Relaxed surfaces of Nb3Ru7O20 (P21/m)

Miller indices refer to the conventional cell with roughly a = 32.7 Å, b = 6.4 Å, c = 3.1 Å, beta = 90.0°. A slab's termination, or an adsorbate's site, needn't be the most stable one. Unless it was free, the lattice is the bulk crystal's, which may come from another functional.

A (100) slab (6 Nb, 40 O and 14 Ru atoms, net moment 3.5 μB), relaxed in RPBE:
60
Lattice="3.1586 0 0 0 6.4884 0 0 0 47.4441" pbc="T T F"
O 0.105 1.622 7.409
Nb 1.819 1.622 8.57
O 1.513 3.616 8.724
O 1.513 6.116 8.724
Ru 3.102 4.866 8.975
O 3.063 1.622 10.034
O 3.096 4.866 10.867
Ru 3.111 1.622 12.036
O 1.525 0.375 12.07
O 1.525 2.869 12.07
Ru 1.511 4.866 12.126
O 3.082 4.866 13.393
O 3.09 1.622 14.089
Ru 3.047 4.866 15.316
O 1.445 3.583 15.382
O 1.445 6.149 15.382
Nb 1.785 1.622 15.452
O 3.146 1.622 16.772
O 3.103 4.866 17.422
O 1.636 0.341 18.819
O 1.636 2.903 18.819
Nb 1.288 4.866 18.767
Ru 0.035 1.622 18.881
O 3.121 4.866 20.108
O 3.15 1.622 20.8
Ru 1.565 1.622 22.053
O 1.544 3.616 22.142
O 1.544 6.117 22.142
Ru 3.115 4.866 22.217
O 3.141 1.622 23.302
O 3.138 4.866 24.142
Ru 0.005 1.622 25.227
O 1.576 0.372 25.303
O 1.576 2.872 25.303
Ru 1.556 4.866 25.392
O 3.129 4.866 26.644
O 3.158 1.622 27.336
O 1.484 3.585 28.625
Ru 3.085 4.866 28.563
O 1.484 6.147 28.625
Nb 1.832 1.622 28.677
O 0.017 1.622 30.022
O 3.133 4.866 30.673
Nb 1.336 4.866 31.992
O 1.675 0.339 32.062
Ru 0.073 1.622 32.129
O 1.675 2.905 32.062
O 0.03 4.866 33.355
O 0.038 1.622 34.051
Ru 1.609 1.622 35.318
O 1.595 3.619 35.374
Ru 0.009 4.866 35.408
O 1.595 6.113 35.374
O 0.025 1.622 36.577
O 0.057 4.866 37.41
Ru 0.019 1.622 38.469
O 1.607 0.372 38.72
O 1.607 2.872 38.72
Nb 1.301 4.866 38.874
O 3.015 4.866 40.035

A (100) slab with H added as an adsorbate (1 H, 12 Nb, 80 O and 28 Ru atoms, net moment 5.5 μB), relaxed in RPBE with the first 60 atoms held:
121
Lattice="6.3172 0 0 0 6.4884 0 0 0 47.4441" pbc="T T F"
O 0.105 1.622 6.159
O 3.264 1.622 6.159
Nb 1.819 1.622 7.32
Nb 4.978 1.622 7.32
O 1.513 3.616 7.474
O 4.671 3.616 7.474
O 1.513 6.116 7.474
O 4.671 6.116 7.474
Ru 3.102 4.866 7.725
Ru 6.26 4.866 7.725
O 3.063 1.622 8.784
O 6.222 1.622 8.784
O 3.096 4.866 9.617
O 6.254 4.866 9.617
O 1.525 0.375 10.82
O 4.684 0.375 10.82
Ru 3.111 1.622 10.786
Ru 6.27 1.622 10.786
O 1.525 2.869 10.82
O 4.684 2.869 10.82
Ru 1.511 4.866 10.876
Ru 4.67 4.866 10.876
O 3.082 4.866 12.143
O 6.241 4.866 12.143
O 3.09 1.622 12.839
O 6.249 1.622 12.839
O 1.445 3.583 14.132
O 4.604 3.583 14.132
Ru 3.047 4.866 14.066
Ru 6.206 4.866 14.066
O 1.445 6.149 14.132
O 4.604 6.149 14.132
Nb 1.785 1.622 14.202
Nb 4.943 1.622 14.202
O 3.146 1.622 15.522
O 6.305 1.622 15.522
O 3.103 4.866 16.172
O 6.262 4.866 16.172
Nb 1.288 4.866 17.517
Nb 4.447 4.866 17.517
O 1.636 0.341 17.569
O 4.795 0.341 17.569
Ru 0.035 1.622 17.631
Ru 3.194 1.622 17.631
O 1.636 2.903 17.569
O 4.795 2.903 17.569
O 3.121 4.866 18.858
O 6.28 4.866 18.858
O 3.15 1.622 19.55
O 6.309 1.622 19.55
Ru 1.565 1.622 20.803
Ru 4.723 1.622 20.803
O 1.544 3.616 20.892
O 4.703 3.616 20.892
O 1.544 6.117 20.892
O 4.703 6.117 20.892
Ru 3.115 4.866 20.967
Ru 6.274 4.866 20.967
O 3.141 1.622 22.052
O 6.3 1.622 22.052
O 3.138 4.863 22.892
O 6.297 4.863 22.892
Ru 0.005 1.618 23.978
Ru 3.164 1.618 23.978
O 1.576 0.368 24.052
O 4.735 0.368 24.052
O 1.576 2.867 24.054
O 4.735 2.867 24.054
Ru 1.556 4.862 24.141
Ru 4.714 4.862 24.141
O 3.129 4.861 25.392
O 6.288 4.861 25.391
O 3.156 1.613 26.087
O 6.315 1.613 26.088
Ru 3.082 4.857 27.311
Ru 6.24 4.857 27.309
Nb 1.833 1.612 27.43
Nb 4.991 1.612 27.431
O 1.481 3.575 27.375
O 4.64 3.575 27.374
O 1.481 6.138 27.378
O 4.64 6.138 27.377
O 0.016 1.612 28.776
O 3.177 1.612 28.775
O 3.131 4.853 29.426
O 6.285 4.853 29.42
Nb 1.349 4.852 30.718
Nb 4.504 4.852 30.74
O 1.684 0.325 30.811
O 4.843 0.324 30.818
O 1.684 2.891 30.812
O 4.842 2.892 30.818
Ru 0.082 1.608 30.883
Ru 3.239 1.608 30.884
O 0.046 4.85 32.096
O 3.196 4.851 32.107
O 0.049 1.608 32.809
O 3.203 1.608 32.807
Ru 1.619 1.607 34.085
Ru 4.781 1.607 34.08
O 1.588 3.607 34.127
O 4.749 3.604 34.112
Ru 3.159 4.851 34.131
Ru 6.314 4.853 34.108
O 1.59 6.095 34.122
O 4.75 6.099 34.106
O 0.049 1.604 35.344
O 3.208 1.603 35.324
O 3.249 4.86 36.193
O 6.309 4.871 36.175
Ru 3.275 1.622 37.221
Ru 0.112 1.616 37.254
O 1.726 2.914 37.437
O 4.877 2.886 37.424
O 1.726 0.328 37.482
O 4.868 0.345 37.466
Nb 1.347 4.859 37.544
Nb 4.63 4.855 37.47
O 6.299 4.856 38.786
O 3.14 4.836 38.934
H 3.145 5.53 39.612

A (100) slab with H added as an adsorbate (1 H, 12 Nb, 80 O and 28 Ru atoms, net moment 5.6 μB), relaxed in RPBE with the first 60 atoms held:
121
Lattice="6.3172 0 0 0 6.4884 0 0 0 47.4441" pbc="T T F"
O 0.105 1.622 6.159
O 3.264 1.622 6.159
Nb 1.819 1.622 7.32
Nb 4.978 1.622 7.32
O 1.513 3.616 7.474
O 4.671 3.616 7.474
O 1.513 6.116 7.474
O 4.671 6.116 7.474
Ru 3.102 4.866 7.725
Ru 6.26 4.866 7.725
O 3.063 1.622 8.784
O 6.222 1.622 8.784
O 3.096 4.866 9.617
O 6.254 4.866 9.617
O 1.525 0.375 10.82
O 4.684 0.375 10.82
Ru 3.111 1.622 10.786
Ru 6.27 1.622 10.786
O 1.525 2.869 10.82
O 4.684 2.869 10.82
Ru 1.511 4.866 10.876
Ru 4.67 4.866 10.876
O 3.082 4.866 12.143
O 6.241 4.866 12.143
O 3.09 1.622 12.839
O 6.249 1.622 12.839
O 1.445 3.583 14.132
O 4.604 3.583 14.132
Ru 3.047 4.866 14.066
Ru 6.206 4.866 14.066
O 1.445 6.149 14.132
O 4.604 6.149 14.132
Nb 1.785 1.622 14.202
Nb 4.943 1.622 14.202
O 3.146 1.622 15.522
O 6.305 1.622 15.522
O 3.103 4.866 16.172
O 6.262 4.866 16.172
Nb 1.288 4.866 17.517
Nb 4.447 4.866 17.517
O 1.636 0.341 17.569
O 4.795 0.341 17.569
Ru 0.035 1.622 17.631
Ru 3.194 1.622 17.631
O 1.636 2.903 17.569
O 4.795 2.903 17.569
O 3.121 4.866 18.858
O 6.28 4.866 18.858
O 3.15 1.622 19.55
O 6.309 1.622 19.55
Ru 1.565 1.622 20.803
Ru 4.723 1.622 20.803
O 1.544 3.616 20.892
O 4.703 3.616 20.892
O 1.544 6.117 20.892
O 4.703 6.117 20.892
Ru 3.115 4.866 20.967
Ru 6.274 4.866 20.967
O 3.141 1.622 22.052
O 6.3 1.622 22.052
O 3.139 4.866 22.893
O 6.297 4.866 22.893
Ru 0.006 1.622 23.978
Ru 3.164 1.622 23.978
O 1.577 0.373 24.053
O 4.735 0.373 24.053
O 1.577 2.872 24.053
O 4.735 2.872 24.053
Ru 1.557 4.866 24.141
Ru 4.715 4.866 24.141
O 3.13 4.866 25.392
O 6.289 4.866 25.392
O 3.158 1.622 26.086
O 6.316 1.622 26.086
Ru 3.082 4.866 27.31
Ru 6.241 4.866 27.31
Nb 1.834 1.622 27.43
Nb 4.993 1.622 27.429
O 1.483 3.584 27.376
O 4.641 3.584 27.376
O 1.483 6.148 27.376
O 4.641 6.148 27.376
O 0.02 1.622 28.774
O 3.179 1.622 28.774
O 3.13 4.866 29.427
O 6.29 4.866 29.426
Nb 1.352 4.866 30.727
Nb 4.51 4.866 30.73
O 1.689 0.338 30.813
O 4.848 0.338 30.813
O 1.689 2.906 30.813
O 4.848 2.906 30.813
Ru 0.086 1.622 30.881
Ru 3.246 1.622 30.88
O 0.052 4.866 32.108
O 3.213 4.866 32.11
O 0.052 1.622 32.806
O 3.215 1.622 32.804
Ru 1.628 1.622 34.075
Ru 4.788 1.622 34.081
O 1.602 3.616 34.114
O 4.759 3.627 34.128
Ru 0.018 4.866 34.117
Ru 3.164 4.866 34.123
O 1.602 6.117 34.114
O 4.759 6.106 34.128
O 0.056 1.622 35.332
O 3.21 1.622 35.319
O 0.049 4.866 36.211
O 3.155 4.866 36.225
Ru 0.109 1.622 37.242
Ru 3.243 1.622 37.218
Nb 4.68 4.866 37.307
O 4.854 0.367 37.367
O 4.854 2.878 37.367
O 1.706 0.329 37.519
O 1.706 2.915 37.519
Nb 1.38 4.866 37.675
O 6.251 4.866 38.808
O 3.218 4.866 38.852
H 3.387 4.866 39.803

A (100) slab with H added as an adsorbate (1 H, 12 Nb, 80 O and 28 Ru atoms, net moment 5.8 μB), relaxed in RPBE with the first 60 atoms held:
121
Lattice="6.3172 0 0 0 6.4884 0 0 0 47.4441" pbc="T T F"
O 0.105 1.622 6.159
O 3.264 1.622 6.159
Nb 1.819 1.622 7.32
Nb 4.978 1.622 7.32
O 1.513 3.616 7.474
O 4.671 3.616 7.474
O 1.513 6.116 7.474
O 4.671 6.116 7.474
Ru 3.102 4.866 7.725
Ru 6.26 4.866 7.725
O 3.063 1.622 8.784
O 6.222 1.622 8.784
O 3.096 4.866 9.617
O 6.254 4.866 9.617
O 1.525 0.375 10.82
O 4.684 0.375 10.82
Ru 3.111 1.622 10.786
Ru 6.27 1.622 10.786
O 1.525 2.869 10.82
O 4.684 2.869 10.82
Ru 1.511 4.866 10.876
Ru 4.67 4.866 10.876
O 3.082 4.866 12.143
O 6.241 4.866 12.143
O 3.09 1.622 12.839
O 6.249 1.622 12.839
O 1.445 3.583 14.132
O 4.604 3.583 14.132
Ru 3.047 4.866 14.066
Ru 6.206 4.866 14.066
O 1.445 6.149 14.132
O 4.604 6.149 14.132
Nb 1.785 1.622 14.202
Nb 4.943 1.622 14.202
O 3.146 1.622 15.522
O 6.305 1.622 15.522
O 3.103 4.866 16.172
O 6.262 4.866 16.172
Nb 1.288 4.866 17.517
Nb 4.447 4.866 17.517
O 1.636 0.341 17.569
O 4.795 0.341 17.569
Ru 0.035 1.622 17.631
Ru 3.194 1.622 17.631
O 1.636 2.903 17.569
O 4.795 2.903 17.569
O 3.121 4.866 18.858
O 6.28 4.866 18.858
O 3.15 1.622 19.55
O 6.309 1.622 19.55
Ru 1.565 1.622 20.803
Ru 4.723 1.622 20.803
O 1.544 3.616 20.892
O 4.703 3.616 20.892
O 1.544 6.117 20.892
O 4.703 6.117 20.892
Ru 3.115 4.866 20.967
Ru 6.274 4.866 20.967
O 3.141 1.622 22.052
O 6.3 1.622 22.052
O 3.138 4.866 22.893
O 6.296 4.866 22.893
Ru 0.005 1.622 23.977
Ru 3.163 1.622 23.977
O 1.576 0.372 24.052
O 4.734 0.372 24.052
O 1.576 2.872 24.052
O 4.734 2.872 24.052
Ru 1.556 4.866 24.142
Ru 4.714 4.866 24.142
O 3.128 4.866 25.395
O 6.287 4.866 25.394
O 3.157 1.622 26.085
O 6.314 1.622 26.084
Ru 3.085 4.866 27.314
Ru 6.243 4.866 27.314
Nb 1.831 1.622 27.427
Nb 4.989 1.622 27.426
O 1.484 3.586 27.377
O 4.642 3.585 27.377
O 1.484 6.147 27.377
O 4.642 6.148 27.377
O 0.018 1.622 28.769
O 3.176 1.622 28.768
O 3.133 4.866 29.426
O 6.29 4.866 29.428
Nb 1.334 4.866 30.748
Nb 4.493 4.866 30.746
O 1.677 0.34 30.812
O 4.832 0.342 30.811
O 1.677 2.905 30.812
O 4.832 2.902 30.811
Ru 0.073 1.622 30.873
Ru 3.232 1.622 30.88
O 0.028 4.866 32.112
O 3.187 4.866 32.109
O 0.036 1.622 32.792
O 3.195 1.622 32.8
Ru 1.587 1.622 34.069
Ru 4.789 1.622 34.067
O 1.594 3.62 34.13
O 4.755 3.619 34.13
O 1.594 6.112 34.13
O 4.755 6.114 34.13
Ru 0.008 4.866 34.173
Ru 3.168 4.866 34.165
O 0.028 1.622 35.297
O 3.18 1.622 35.312
O 0.049 4.866 36.161
O 3.211 4.866 36.165
Ru 3.158 1.622 37.192
Ru 6.313 1.622 37.442
O 1.596 0.372 37.485
O 4.736 0.376 37.513
O 1.596 2.872 37.485
O 4.736 2.868 37.513
Nb 4.428 4.866 37.649
Nb 1.273 4.866 37.651
O 2.985 4.866 38.798
O 6.144 4.866 38.793
H 0.024 1.622 39.052
